Relaxed surfaces of Ti2SiN (P63/mmc)

Miller indices refer to the conventional cell with roughly a = 3.0 Å, c = 12.7 Å. A slab's termination, or an adsorbate's site, needn't be the most stable one. Unless it was free, the lattice is the bulk crystal's, which may come from another functional.

A (0001) slab with S added as an adsorbate (N8SSi8Ti16), relaxed in RPBE with the first 16 atoms held:
33
Lattice="6.0061 0 0 -3.003 5.2014 0 0 0 25.5843" pbc="T T F"
Si 0 1.734 5.981
Si 3.003 1.734 5.981
Si -1.502 4.335 5.981
Si 1.502 4.335 5.981
Ti 1.502 0.867 8.163
Ti 4.505 0.867 8.163
Ti 0 3.468 8.163
Ti 3.003 3.468 8.163
N 0 0 9.331
N 3.003 0 9.331
N -1.502 2.601 9.331
N 1.502 2.601 9.331
Ti 0 1.734 10.523
Ti 3.003 1.734 10.523
Ti -1.502 4.335 10.523
Ti 1.502 4.335 10.523
Si 1.502 0.858 12.554
Si 4.505 0.867 12.554
Si -0.007 3.472 12.554
Si 3.01 3.472 12.554
Ti 0.006 1.737 14.592
Ti 2.997 1.737 14.592
Ti -1.502 4.335 14.619
Ti 1.502 4.328 14.592
N 0 0 15.813
N 3.003 0 15.813
N -1.502 2.601 15.813
N 1.502 2.601 15.764
Ti 4.505 0.867 16.903
Ti 1.502 0.882 16.952
Ti 0.013 3.46 16.952
Ti 2.99 3.46 16.952
S -1.502 4.335 18.67

A (0001) slab with S added as an adsorbate (N8SSi8Ti16), relaxed in RPBE with the first 16 atoms held:
33
Lattice="6.0061 0 0 -3.003 5.2014 0 0 0 25.5843" pbc="T T F"
Si 0 1.734 5.981
Si 3.003 1.734 5.981
Si -1.502 4.335 5.981
Si 1.502 4.335 5.981
Ti 1.502 0.867 8.163
Ti 4.505 0.867 8.163
Ti 0 3.468 8.163
Ti 3.003 3.468 8.163
N 0 0 9.331
N 3.003 0 9.331
N -1.502 2.601 9.331
N 1.502 2.601 9.331
Ti 0 1.734 10.523
Ti 3.003 1.734 10.523
Ti -1.502 4.335 10.523
Ti 1.502 4.335 10.523
Si 1.515 0.874 12.558
Si 4.492 0.874 12.558
Si 0 3.468 12.558
Si 3.003 3.453 12.558
Ti 0 1.737 14.597
Ti -1.499 4.333 14.597
Ti 1.499 4.333 14.597
Ti 3.003 1.734 14.656
N 0 0 15.745
N -1.491 2.607 15.825
N 1.491 2.607 15.825
N 0 5.189 15.825
Ti 0 3.468 16.892
Ti 1.472 0.85 16.965
Ti 4.534 0.85 16.965
Ti 3.003 3.502 16.965
S 0 0 18.723
